Relaxed structures from a DFT study of P on Si's site next to a vacancy of O in SiO2 (P3221)

They can include metastable forms, forms that only their symmetry keeps from distorting, and reference structures, such as a clean host or a free molecule. Many lattices were held, and may come from another functional. Learned potentials proposed many of the starting structures, and made any amorphous part.

A supercell with the defect (95 O, 1 P and 47 Si atoms, charge -1), relaxed in r2SCAN:
143
Lattice="-12.2981 4.2602 0 -2.4596 -12.7805 0 7.3788 4.2602 10.8321" pbc="T T T"
Si -11.017 -2.009 0.044
Si -5.995 -1.898 0.006
Si -8.523 2.206 0.007
Si -6.057 -10.51 0.063
Si -3.428 -6.201 0.253
O -12.023 -6.061 0.536
O -7.071 -6.096 0.558
O -7.053 2.499 0.602
O -4.591 -10.248 0.682
O -9.551 -1.736 0.669
O -4.585 -1.588 0.713
O -11.991 2.337 0.675
O -9.548 -6.802 1.061
O -7.044 -2.338 1.142
O -2.155 -11.031 1.2
O -4.606 -6.739 1.231
O -2.111 -5.919 1.158
O -11.992 -2.564 1.184
O -2.188 -2.431 1.166
O -9.508 1.673 1.177
O -4.587 1.842 1.266
Si -10.995 -6.502 1.707
Si -3.613 -10.796 1.848
Si -6.103 -6.527 1.776
Si -8.504 -2.218 1.801
Si -3.63 -2.224 1.848
Si -6.087 2.037 1.808
Si -10.96 1.931 1.855
Si -0.991 -6.641 2.15
O -1.641 -8.131 2.4
O -11.501 -7.853 2.419
O -6.616 -7.906 2.445
O -8.88 -3.68 2.373
O -4.254 -3.596 2.427
O -6.629 0.642 2.393
O -1.704 0.581 2.428
O 0.879 -3.658 2.687
O -10.879 -5.341 2.816
O -6.15 -5.355 2.889
O 1.403 -1.091 2.894
O -8.473 -1.116 2.992
O -6.09 3.157 2.972
O -3.571 -9.735 3.068
O -3.52 -1.199 3.089
Si -9.93 -4.214 3.491
Si -2.584 -8.578 3.632
Si -7.555 -8.522 3.608
O -0.618 -6.011 3.568
Si -5.221 -4.225 3.569
Si -7.517 0.037 3.598
Si -9.971 4.297 3.573
Si -2.533 -0.062 3.659
O -10.794 -2.985 3.969
O -3.446 -7.335 4.197
O -6.157 -3.105 4.249
O 1.38 1.159 4.238
O -8.45 -7.364 4.27
O -8.409 1.187 4.283
P 0.914 -3.735 4.363
O -3.441 1.057 4.376
O -9.132 -4.876 4.731
O -4.325 -4.904 4.721
O -0.67 -3.311 4.698
O -1.495 -0.727 4.698
O -6.502 -0.549 4.699
O -4.156 3.576 4.728
O -9.028 3.688 4.735
Si 0.799 -6.026 4.793
O -1.705 -9.164 4.856
Si -3.755 -6.264 5.365
Si -8.589 -6.225 5.406
Si -6.255 -1.976 5.413
Si -8.514 2.326 5.426
Si -3.603 2.248 5.451
Si 1.284 2.221 5.453
Si -1.054 -2 5.591
O 2.282 -5.827 5.93
O -7.038 2.57 6.044
O -0.07 -6.636 6.055
O -7.17 -5.937 6.11
O -2.166 2.579 6.101
O -4.84 -1.871 6.175
O 2.716 2.433 6.151
O -2.511 -5.829 6.267
O -4.813 -6.951 6.379
O -7.467 -2.293 6.411
O 0.234 -1.526 6.45
O -2.28 -2.436 6.544
O 0.261 1.671 6.574
O -4.616 1.771 6.619
O -7.109 6.016 6.567
O 2.82 -2.329 6.658
Si -8.955 -2.005 7.037
Si -1.272 -6.456 7.074
Si -6.154 -6.591 7.18
Si -3.716 -2.276 7.249
Si -6.095 1.997 7.228
Si -1.173 1.99 7.23
Si 3.769 1.979 7.286
Si 1.387 -2.179 7.382
O -1.7 -7.878 7.739
O 3.02 -7.673 7.825
O -6.663 0.611 7.81
O -1.769 0.618 7.824
O -4.252 4.825 7.834
O -4.127 -3.67 7.943
O 0.885 -3.628 7.879
O 3.34 0.584 7.975
O -0.938 -5.463 8.307
O 3.564 -5.151 8.251
O -5.925 -5.531 8.372
O -3.636 -1.131 8.39
O -1.029 3.08 8.41
O 3.862 3.118 8.426
O -6.053 3.054 8.452
O 1.571 -1.219 8.67
Si 2.318 -8.472 9.029
Si -0.08 -4.294 8.987
Si -7.616 0.021 8.987
Si -2.663 -0.009 9.014
Si -0.096 4.277 8.957
Si -5.075 -4.349 9.053
Si -5.125 4.223 9.056
Si 2.494 -0.017 9.217
O -1.078 -3.168 9.58
O -1.052 5.382 9.644
O -6.089 -3.291 9.71
O -3.548 1.143 9.7
O -6.066 5.368 9.685
O 1.354 -7.451 9.826
O 1.531 1.144 9.79
O 4.085 -3.024 9.878
O -6.692 -0.808 10.017
O -1.67 -0.657 10.113
O 5.824 3.648 10.098
O 0.908 3.698 10.08
O -4.153 -4.931 10.238
O 0.807 -4.891 10.2
O -4.164 3.633 10.215
O 3.482 -0.545 10.386
Si -1.149 -2.047 10.743
Si -6.127 -2.089 10.788
Si 6.222 2.252 10.829
